Trigonal Ba3Mg3Sb2AsH3 from first principles

Ba3Mg3Sb2AsH3 was modelled from BaBePH (P3m1; itself a constructed crystal) by replacing 33.3% of the P by As in an ordered pattern, then replacing Be by Mg, then replacing P by Sb.

We optimised the atoms and lattice with plane-wave HSE06 in our DFT code, keeping the symmetry. We then ran LDA+SOC (VASP) on the result. For comparison we relaxed it with r2SCAN (our DFT code).

Computing times, on virtual CPUs of a shared AMD EPYC server
Method | k-points | One run
HSE06 (our DFT code) | 3×3×3 | 50 s on 2 CPUs
r2SCAN (our DFT code) | 4×4×4 | 53 s on 1 CPU
LDA+SOC (VASP) | 4×4×4 | not given
TM (VASP) | 4×4×4 | not given
LAK (VASP) | 4×4×4 | not given
HISS (our DFT code) | 3×3×3 | 58 s on 2 CPUs
One run is the wall time to compute the 12-atom cell from scratch, at fixed geometry with those k-points, plus any analysis of its bands, orbitals and charges, which differs between methods. Semilocal runs correct the energies, forces and stresses of HSE06 (our DFT code) and HISS (our DFT code) for a coarse k-mesh, and a single run's time leaves them out.

Band gap (eV): HSE06 gives 2.30, r2SCAN gives 2.09, LDA+SOC gives 1.46
Formation energy (eV/atom): HSE06 gives −0.888, r2SCAN gives −0.937
Volume per atom (Å³): HSE06 gives 24.58, r2SCAN gives 24.78
Harmonic-mean electron mass (m_e): r2SCAN gives 0.375, LDA+SOC gives 0.315
Harmonic-mean hole mass (m_e): r2SCAN gives 0.62, LDA+SOC gives 0.46

In HSE06 the gap is indirect.

At 0 K, HSE06 finds no imaginary vibration at the zone centre.

The crystal is trigonal (R3). Its primitive cell in POSCAR format:
Ba3Mg3Sb2AsH3
1.0
4.664 0 5.218
-2.332 4.0392 5.218
-2.332 -4.0392 5.218
H Mg As Sb Ba
3 3 1 2 3
Direct
0.0437 0.356 0.6987
0.3654 0.7104 0.0227
0.6893 0.032 0.377
0.1739 0.4716 0.8202
0.4869 0.8405 0.1383
0.8049 0.1535 0.5072
0.5268 0.1935 0.8602
0.8503 0.517 0.1836
0.1852 0.8519 0.5186
0.9962 0.0076 0.0106
0.341 0.3439 0.3296
0.6772 0.6629 0.6743

Ba has 3 H at 2.71 to 2.76 Å; Mg has 1 As at 2.62, 1 H at 1.92 and 2 Sb at 2.80 to 2.81 Å.